Relaxed structures from a DFT study of these cases:
- MoCl5 adsorbed on a full inhibitor layer of 1-octanethiol (bound by OctSH → C8H17S* + ½ H2; 5.9 per nm²) on bare Mo(110)
- the reaction [C8H17S]* + MoCl5 → Cl* + [C8H17S]MoCl4* at a full inhibitor layer of 1-octanethiol (bound by OctSH → C8H17S* + ½ H2; 5.9 per nm²) on bare Mo(110)
- the reaction MoCl5 → MoCl4* + Cl* at a full inhibitor layer of 1-octanethiol (bound by OctSH → C8H17S* + ½ H2; 5.9 per nm²) on bare Mo(110)
- MoCl5 adsorbed on a full inhibitor layer of 1-octanethiol (bound by OctSH → C8H17S* + ½ H2; 5.9 per nm²), less one molecule per cell, on bare Mo(110)
- the reaction [C8H17S]* + MoCl5 → Cl* + [C8H17S]MoCl4* at a full inhibitor layer of 1-octanethiol (bound by OctSH → C8H17S* + ½ H2; 5.9 per nm²), less one molecule per cell, on bare Mo(110)
- the reaction MoCl5 → MoCl5* (between the inhibitors) at a full inhibitor layer of 1-octanethiol (bound by OctSH → C8H17S* + ½ H2; 5.9 per nm²), less one molecule per cell, on bare Mo(110)
- the reaction MoCl5 → MoCl4* + Cl* at a full inhibitor layer of 1-octanethiol (bound by OctSH → C8H17S* + ½ H2; 5.9 per nm²), less one molecule per cell, on bare Mo(110)

They can include metastable forms and reference structures, such as a clean host or a free molecule. Learned potentials proposed many of the starting structures, and made any amorphous part.

A slab (C72Cl5H153Mo89S9, net moment 1.5 μB), relaxed in r2SCAN+rVV10 with the first 44 atoms held:
328
Lattice="12.9631 0 0 -6.1003 11.8623 0 0 0 37.5" pbc="T T F"
Mo 6.482 0 6
Mo 9.15 0.539 6
Mo 11.819 1.078 6
Mo 1.525 1.618 6
Mo 4.194 2.157 6
Mo 6.863 2.696 6
Mo 9.532 3.235 6
Mo -0.762 3.774 6
Mo 1.906 4.314 6
Mo 4.575 4.853 6
Mo 7.244 5.392 6
Mo -3.05 5.931 6
Mo -0.381 6.47 6
Mo 2.288 7.01 6
Mo 4.957 7.549 6
Mo 7.625 8.088 6
Mo -2.669 8.627 6
Mo 0 9.166 6
Mo 2.669 9.706 6
Mo 5.338 10.245 6
Mo -4.957 10.784 6
Mo -2.288 11.323 6
Mo 0 0 8.223
Mo 2.669 0.539 8.223
Mo 5.338 1.078 8.223
Mo 8.007 1.618 8.223
Mo 10.676 2.157 8.223
Mo 0.381 2.696 8.223
Mo 3.05 3.235 8.223
Mo 5.719 3.774 8.223
Mo 8.388 4.314 8.223
Mo -1.906 4.853 8.223
Mo 0.763 5.392 8.223
Mo 3.431 5.931 8.223
Mo 6.1 6.47 8.223
Mo 8.769 7.01 8.223
Mo -1.525 7.549 8.223
Mo 1.144 8.088 8.223
Mo 3.813 8.627 8.223
Mo 6.482 9.166 8.223
Mo -3.813 9.706 8.223
Mo -1.144 10.245 8.223
Mo 1.525 10.784 8.223
Mo 4.194 11.323 8.223
Mo 9.156 0.539 10.447
Mo 11.802 1.094 10.422
Mo 1.539 1.598 10.431
Mo 6.837 2.715 10.423
Mo 9.548 3.224 10.443
Mo 1.882 4.338 10.436
Mo 9.892 5.963 10.441
Mo 4.95 7.565 10.444
Mo 2.652 9.713 10.44
Mo 5.349 10.234 10.444
Mo -2.305 11.331 10.426
Mo 0.392 11.841 10.438
Mo 4.189 2.157 10.451
Mo -0.776 3.78 10.465
Mo 4.588 4.858 10.492
Mo 7.234 5.391 10.473
Mo -0.395 6.473 10.451
Mo 2.288 6.997 10.454
Mo 7.599 8.092 10.468
Mo -2.665 8.616 10.452
Mo 0.013 9.16 10.466
Mo -4.943 10.784 10.459
Mo 7.992 1.608 12.543
Mo 5.357 1.03 12.561
Mo 0.38 2.66 12.574
Mo 3.009 3.21 12.561
Mo 8.382 4.288 12.574
Mo -1.882 4.83 12.611
Mo 1.151 8.091 12.602
Mo 3.837 8.594 12.589
Mo -3.788 9.699 12.592
Mo -1.124 10.224 12.577
Mo 4.228 11.3 12.558
Mo -6.084 11.857 12.567
Mo 2.682 0.543 12.747
Mo 0.805 5.391 12.676
Mo 3.414 5.942 12.659
Mo 6.123 6.449 12.702
Mo 8.84 7.005 12.654
Mo -1.524 7.534 12.692
Mo 6.505 9.155 12.692
Mo 1.557 10.799 12.733
Mo 10.624 2.108 12.759
Mo 5.659 3.702 12.754
S 9.201 0.667 14.378
S 4.209 2.197 14.374
S -1.012 3.461 14.377
S 6.982 4.947 14.413
S -4.769 11.109 14.43
S 5.178 8.184 14.549
S 0.23 9.589 14.455
S 2.178 5.361 14.706
S -2.782 6.807 14.682
H 2.425 7.635 15.556
H -2.565 9.035 15.632
H 5.385 10.313 15.651
H 0.169 11.538 15.806
H 1.265 1.108 15.885
H 9.009 2.381 15.978
H -0.986 5.104 16.034
C 2.128 6.683 16.004
C -2.832 8.061 16.048
C 5.158 9.317 16.038
C 1.217 0.039 16.112
C 9.042 1.298 16.121
C 4.084 2.732 16.147
H 4.067 3.821 16.063
C -1.077 4.021 16.131
H 7.136 6.59 16.069
C 0.118 10.483 16.09
C 6.964 5.519 16.173
H 1.087 6.76 16.33
H -3.873 8.102 16.382
H 4.116 9.3 16.371
H -0.892 10.273 16.45
H 8.059 0.966 16.46
H 3.093 2.408 16.473
H 10.876 3.798 16.482
H 5.94 5.367 16.523
H -5.894 11.672 16.46
H 11.118 1.083 16.619
H 6.156 2.44 16.629
H 0.969 3.544 16.567
H 8.978 4.958 16.643
H 2.162 10.278 16.708
H -2.836 11.636 16.699
H 4.072 6.223 16.751
H -0.875 7.632 16.803
H 7.131 8.903 16.761
C 10.14 0.883 17.075
C 5.173 2.257 17.082
C -0.011 3.475 17.054
C 7.986 4.905 17.106
C 3.045 6.253 17.136
C 6.099 8.868 17.134
C 1.159 10.099 17.116
C -3.838 11.472 17.116
H 5.093 1.177 17.248
C -1.91 7.608 17.166
H -0.193 2.42 17.281
H 7.764 3.851 17.294
H 1.093 9.027 17.325
H -3.926 10.399 17.311
H 3.991 11.667 17.257
H 2.794 5.226 17.427
H -2.126 6.559 17.402
H 5.89 7.824 17.389
H 0.218 5.345 18.085
H 3.264 8.165 18.119
H 7.18 0.095 18.213
H 2.228 1.458 18.228
H 10.127 2.716 18.207
H 5.201 4.076 18.233
H 8.211 6.74 18.205
H -1.826 9.48 18.244
H 6.186 10.76 18.179
C -0.025 4.303 18.335
C 2.096 0.387 18.422
C 9.999 1.642 18.394
C 5.05 3.004 18.412
C 7.971 5.69 18.419
C 2.991 7.135 18.375
C -2.031 8.423 18.447
C 5.977 9.708 18.402
C 0.969 10.885 18.414
H -1.046 4.325 18.735
H 1.958 7.178 18.744
H 1.063 0.277 18.773
H 8.972 1.527 18.763
H 4.019 2.91 18.777
H 6.949 5.695 18.818
H -3.068 8.382 18.804
H 4.939 9.676 18.754
H -0.062 10.754 18.764
H 11.993 1.253 19.118
H 1.944 3.802 19.052
H 9.945 5.197 19.132
H 4.934 6.596 19.129
H 4.079 0.025 19.186
H 7.033 2.594 19.153
H -0.065 7.973 19.192
H 7.939 9.271 19.17
H 2.958 10.567 19.174
C 0.911 3.82 19.427
C 10.961 1.204 19.49
C 5.996 2.539 19.51
C 8.911 5.178 19.502
C 3.896 6.627 19.49
C -1.103 7.925 19.548
C 6.898 9.231 19.519
C 1.922 10.476 19.528
C -3.06 11.816 19.536
H 10.778 0.153 19.739
H 5.808 1.483 19.736
H 0.667 2.786 19.698
H 8.685 4.129 19.726
H 3.631 5.588 19.727
H -1.305 6.864 19.739
H 6.691 8.175 19.733
H 1.775 9.415 19.76
H -3.231 10.758 19.766
H 1.072 5.738 20.383
H 11.038 3.103 20.501
H 9.015 7.059 20.545
H 4.071 8.508 20.523
H 8.023 0.495 20.576
H 3.057 1.837 20.579
H 6.037 4.422 20.552
H 6.964 11.1 20.584
C 10.833 2.053 20.748
C 0.833 4.703 20.661
H -1.041 9.772 20.652
C 2.874 0.779 20.805
C 5.85 3.365 20.783
C 8.808 6.006 20.778
C 3.824 7.465 20.757
C -1.229 8.709 20.847
C 6.764 10.043 20.799
C 1.749 11.298 20.799
H -0.204 4.723 21.021
H 1.828 0.723 21.134
H 9.791 2.026 21.092
H 4.807 3.315 21.121
H 7.77 5.978 21.135
H 2.787 7.479 21.114
H 5.722 10.001 21.143
H 0.706 11.229 21.132
H -2.266 8.649 21.202
H 2.781 4.226 21.421
H 5.776 7.013 21.544
H 4.827 0.399 21.625
H -0.176 1.638 21.552
H 7.808 2.984 21.591
H -2.19 5.605 21.56
H 0.744 8.298 21.596
H -4.241 9.629 21.586
H 3.709 10.918 21.604
C 1.746 4.263 21.789
C 11.742 1.617 21.889
C 6.762 2.929 21.922
C 9.73 5.548 21.9
C 4.73 6.97 21.877
C -0.294 8.225 21.947
C 7.678 9.579 21.924
C 2.664 10.865 21.938
C 3.778 0.345 21.951
H 11.531 0.572 22.145
H 1.499 3.239 22.092
H 9.543 4.491 22.12
H 4.521 5.912 22.071
H -0.472 7.16 22.136
H 7.483 8.522 22.144
H 6.575 1.875 22.157
H 2.478 9.812 22.176
H -2.508 11.151 22.183
H 1.849 6.216 22.667
H 8.763 0.899 22.945
H -1.18 3.529 22.868
H 6.719 4.828 22.924
H -3.253 7.43 22.935
H 3.751 2.237 22.965
C 1.682 5.184 22.995
H 4.742 8.829 22.951
H -0.304 10.073 23.04
H -5.28 11.46 22.958
C 11.598 2.481 23.135
C 3.601 1.18 23.213
C 6.586 3.77 23.18
C 9.57 6.369 23.174
C 4.577 7.766 23.167
C -0.441 9.005 23.248
C 7.523 10.403 23.196
C 2.497 11.708 23.196
H 0.673 5.161 23.423
H 10.557 2.438 23.476
H 5.554 3.672 23.536
H 8.537 6.275 23.53
H 3.54 7.688 23.513
H 6.487 10.326 23.546
H 1.456 11.639 23.535
H 2.564 1.098 23.558
H 3.701 4.736 23.645
H -1.47 8.9 23.611
H 5.584 0.874 24.03
H 0.611 2.153 23.971
H 8.578 3.47 23.984
H -1.394 6.048 23.956
H 6.557 7.391 23.964
H 1.565 8.668 23.997
H -3.454 10.049 23.986
H 4.474 11.367 24.013
C 2.694 4.815 24.06
C 4.539 0.782 24.342
C -0.438 2.074 24.269
C 7.536 3.392 24.306
C -2.433 5.962 24.282
C 5.513 7.318 24.28
C 0.531 8.564 24.333
C -4.495 9.984 24.313
C 3.429 11.298 24.326
H 2.455 3.849 24.512
H 12.35 1.041 24.579
H 7.367 2.366 24.639
H 10.37 4.927 24.591
H 5.321 6.283 24.571
H 0.381 7.518 24.612
H 8.282 8.954 24.624
H 3.245 10.269 24.641
H -1.726 11.608 24.645
H 2.734 5.577 24.841
H -0.565 2.709 25.146
H 9.405 0.078 25.199
H 4.392 1.413 25.219
H 7.404 4.044 25.171
H -2.551 6.591 25.166
H 5.389 7.929 25.175
H 0.419 9.161 25.239
H -4.605 10.624 25.19
Cl 0.437 5.02 26.573
Cl 4.6 4.077 26.666
Cl 1.993 2.229 26.981
Mo 2.486 4.483 27.448
Cl 3 6.773 27.392
Cl 2.398 4.3 29.647

A slab (C72H153Mo88S9), relaxed in r2SCAN+rVV10 with the first 44 atoms held:
322
Lattice="12.9631 0 0 -6.1003 11.8623 0 0 0 32.5" pbc="T T F"
Mo 6.482 0 6
Mo 9.15 0.539 6
Mo 11.819 1.078 6
Mo 1.525 1.618 6
Mo 4.194 2.157 6
Mo 6.863 2.696 6
Mo 9.532 3.235 6
Mo -0.762 3.774 6
Mo 1.906 4.314 6
Mo 4.575 4.853 6
Mo 7.244 5.392 6
Mo -3.05 5.931 6
Mo -0.381 6.47 6
Mo 2.288 7.01 6
Mo 4.957 7.549 6
Mo 7.625 8.088 6
Mo -2.669 8.627 6
Mo 0 9.166 6
Mo 2.669 9.706 6
Mo 5.338 10.245 6
Mo -4.957 10.784 6
Mo -2.288 11.323 6
Mo 0 0 8.223
Mo 2.669 0.539 8.223
Mo 5.338 1.078 8.223
Mo 8.007 1.618 8.223
Mo 10.676 2.157 8.223
Mo 0.381 2.696 8.223
Mo 3.05 3.235 8.223
Mo 5.719 3.774 8.223
Mo 8.388 4.314 8.223
Mo -1.906 4.853 8.223
Mo 0.763 5.392 8.223
Mo 3.431 5.931 8.223
Mo 6.1 6.47 8.223
Mo 8.769 7.01 8.223
Mo -1.525 7.549 8.223
Mo 1.144 8.088 8.223
Mo 3.813 8.627 8.223
Mo 6.482 9.166 8.223
Mo -3.813 9.706 8.223
Mo -1.144 10.245 8.223
Mo 1.525 10.784 8.223
Mo 4.194 11.323 8.223
Mo 11.804 1.091 10.423
Mo 1.538 1.597 10.434
Mo 6.839 2.715 10.422
Mo 9.548 3.221 10.44
Mo 1.882 4.337 10.436
Mo 9.89 5.96 10.441
Mo 4.946 7.571 10.437
Mo 2.654 9.714 10.444
Mo -2.302 11.329 10.428
Mo 0.391 11.843 10.443
Mo 9.16 0.54 10.453
Mo 4.193 2.156 10.452
Mo -0.773 3.777 10.46
Mo 4.584 4.853 10.475
Mo 7.231 5.394 10.467
Mo -0.393 6.468 10.453
Mo 2.282 7.003 10.463
Mo 7.605 8.092 10.459
Mo -2.669 8.615 10.46
Mo 0.012 9.159 10.47
Mo 5.347 10.236 10.452
Mo -4.944 10.78 10.462
Mo 5.36 1.034 12.561
Mo 8.004 1.61 12.55
Mo 0.383 2.657 12.571
Mo 3.024 3.209 12.552
Mo 8.388 4.284 12.571
Mo -1.886 4.822 12.59
Mo 3.422 5.95 12.645
Mo 6.126 6.434 12.626
Mo 1.146 8.086 12.599
Mo 3.851 8.593 12.612
Mo -3.795 9.697 12.592
Mo -1.121 10.217 12.584
Mo 4.227 11.305 12.563
Mo -6.077 11.851 12.571
Mo 2.687 0.544 12.743
Mo 0.799 5.384 12.693
Mo 8.829 6.996 12.67
Mo -1.532 7.532 12.683
Mo 6.49 9.146 12.7
Mo 1.554 10.792 12.723
Mo 10.649 2.12 12.768
Mo 5.669 3.71 12.759
S 9.238 0.733 14.401
S 4.226 2.232 14.376
S -0.959 3.539 14.392
S 6.988 5.027 14.396
S -4.761 11.15 14.449
S 0.231 9.645 14.487
S 5.172 8.296 14.63
S 2.195 5.433 14.715
S -2.78 6.879 14.708
H 2.433 7.723 15.542
H -2.559 9.142 15.598
H 5.38 10.51 15.619
H 0.266 11.687 15.729
H 1.298 1.222 15.825
H 9.101 2.542 15.914
H 4.066 3.896 16.028
H -0.883 5.238 16.004
C 2.122 6.776 15.992
C -2.85 8.18 16.029
C 5.113 9.531 16.025
C 1.213 0.165 16.09
C 9.073 1.466 16.108
C 4.078 2.81 16.134
C -1.012 4.162 16.139
H 7.065 6.677 16.053
C 0.13 10.653 16.059
C 6.928 5.599 16.154
H 1.076 6.863 16.302
H -3.896 8.246 16.346
H 4.067 9.56 16.345
H 8.065 1.203 16.438
H -0.903 10.534 16.396
H -5.911 11.843 16.429
H 3.082 2.499 16.456
H -2.036 3.991 16.481
H 5.905 5.42 16.492
H 6.141 2.52 16.648
H 1.01 3.662 16.643
H 8.948 5.072 16.639
H 11.12 1.185 16.678
H 2.135 10.351 16.747
H -2.861 11.739 16.73
H 4.054 6.332 16.775
H -0.909 7.736 16.809
H 7.064 9.085 16.785
C 10.122 1.036 17.109
C 5.153 2.349 17.092
C 0.017 3.612 17.104
C 7.956 5.018 17.102
C 3.022 6.359 17.143
C 6.027 9.074 17.146
C 1.114 10.24 17.13
C -3.874 11.6 17.128
C -1.947 7.737 17.166
H 5.069 1.273 17.277
H -0.185 2.562 17.337
H 7.747 3.963 17.31
H -3.984 10.531 17.334
H 3.926 11.828 17.316
H 2.771 5.331 17.437
H -2.18 6.694 17.419
H 5.798 8.029 17.388
H 0.982 9.177 17.359
H 0.248 5.49 18.125
H 3.236 8.275 18.116
H 7.227 0.26 18.187
H 2.214 1.599 18.218
H 10.162 2.894 18.2
H 5.194 4.189 18.207
H 8.198 6.869 18.165
H -1.805 9.622 18.21
H 6.152 10.952 18.205
C 2.054 0.533 18.421
C 9.982 1.832 18.406
C 5.019 3.124 18.403
C -0.014 4.454 18.38
C 7.935 5.829 18.398
C 2.946 7.25 18.375
C -2.058 8.579 18.429
C 5.913 9.905 18.417
C 0.943 11.063 18.405
H 1.905 7.306 18.72
H -0.103 11.005 18.734
H 1.012 0.45 18.756
H 8.942 1.77 18.751
H 3.98 3.057 18.751
H -1.045 4.495 18.757
H 6.906 5.863 18.78
H -3.102 8.588 18.768
H 4.87 9.898 18.757
H 9.884 5.3 19.149
H 4.014 0.13 19.214
H 11.94 1.385 19.188
H 6.979 2.686 19.184
H 1.933 3.941 19.15
H 4.867 6.701 19.172
H -0.127 8.053 19.216
H 7.851 9.398 19.201
H 2.891 10.643 19.215
C 10.898 1.374 19.532
C 5.937 2.664 19.526
C 0.893 3.971 19.502
C 8.846 5.32 19.505
C 3.823 6.739 19.512
C 6.806 9.395 19.54
C 1.846 10.618 19.548
C 2.97 0.088 19.552
C -1.171 8.064 19.555
H 3.547 5.702 19.744
H 10.675 0.331 19.785
H 5.721 1.618 19.774
H 0.634 2.939 19.77
H 8.589 4.283 19.752
H -1.426 7.018 19.769
H 6.563 8.345 19.751
H 1.633 9.57 19.791
H -3.328 10.899 19.789
H 11.019 3.276 20.53
H 6.032 4.568 20.522
H 1.069 5.887 20.466
H 9.015 7.218 20.505
H 4.007 8.618 20.544
H 8.035 0.652 20.561
H 3.039 1.979 20.576
H -1.024 9.931 20.613
H 6.934 11.259 20.604
C 0.797 4.858 20.736
C 2.812 0.932 20.809
C 10.769 2.238 20.78
C 5.792 3.527 20.773
C 8.751 6.183 20.757
C 3.732 7.581 20.775
C -1.279 8.886 20.83
C 6.688 10.212 20.818
C 1.696 11.471 20.8
H 1.759 0.918 21.121
H 9.717 2.254 21.096
H 4.739 3.532 21.084
H -0.252 4.905 21.058
H 7.703 6.216 21.085
H 2.686 7.618 21.107
H 5.64 10.215 21.146
H 0.644 11.47 21.114
H -2.326 8.899 21.162
H -0.279 1.758 21.633
H 7.708 3.071 21.637
H 2.708 4.372 21.598
H -2.293 5.697 21.601
H 5.65 7.058 21.596
H 0.646 8.377 21.64
H -4.349 9.715 21.632
H 3.616 11.003 21.648
H 4.735 0.478 21.661
C 11.632 1.777 21.945
C 6.654 3.079 21.944
C 1.654 4.398 21.907
C 9.618 5.71 21.915
C 4.6 7.073 21.918
C 3.681 0.474 21.972
C -0.402 8.38 21.966
C 7.565 9.711 21.956
C 2.564 11.009 21.962
H 4.341 6.031 22.141
H 11.379 0.742 22.204
H 6.411 2.041 22.204
H 1.394 3.366 22.17
H 9.367 4.671 22.162
H -0.649 7.334 22.184
H 7.324 8.664 22.174
H 2.321 9.969 22.212
H -2.654 11.293 22.218
H 8.745 1.056 22.94
H -1.24 3.696 22.902
H 6.715 5.002 22.895
H 1.744 6.322 22.854
H -3.271 7.619 22.893
H 4.695 8.959 22.939
H 3.739 2.382 22.954
H -0.315 10.26 22.998
H -5.32 11.592 22.987
C 1.51 5.289 23.134
C 8.519 0.017 23.203
C 3.522 1.34 23.214
C 11.491 2.661 23.177
C 6.495 3.964 23.172
C 9.472 6.579 23.157
C 4.472 7.914 23.181
C -0.531 9.212 23.235
C 7.429 10.544 23.224
H 0.46 5.294 23.448
H 7.471 0.009 23.525
H 2.472 1.321 23.53
H 10.442 2.663 23.496
H 5.444 3.954 23.486
H 8.424 6.567 23.478
H 3.427 7.9 23.514
H -1.575 9.19 23.572
H 6.384 10.519 23.556
H 0.465 2.23 24.045
H 3.443 4.859 24.012
H -1.549 6.157 24.018
H 6.422 7.465 24.011
H -3.58 10.107 24.047
H 5.463 0.926 24.081
H 8.433 3.56 24.05
H 1.425 8.769 24.053
H 4.36 11.448 24.061
C -0.588 2.229 24.338
C 7.379 3.548 24.339
C 2.389 4.863 24.3
C -2.601 6.144 24.313
C 5.373 7.449 24.316
C 4.41 0.906 24.372
C 0.377 8.745 24.363
C -4.628 10.079 24.354
C 3.308 11.438 24.357
H 2.138 3.855 24.638
H 10.125 5.129 24.636
H 5.135 6.427 24.618
H 8.107 9.052 24.648
H 12.129 1.217 24.669
H 7.142 2.535 24.673
H 0.147 7.718 24.657
H 3.067 10.422 24.677
H -1.923 11.749 24.689
H 9.302 0.235 25.221
H 4.293 1.562 25.237
H -0.694 2.898 25.194
H 7.262 4.22 25.192
H 2.281 5.539 25.152
H -2.711 6.806 25.175
H 5.274 8.09 25.195
H 0.278 9.377 25.248
H -4.731 10.712 25.239
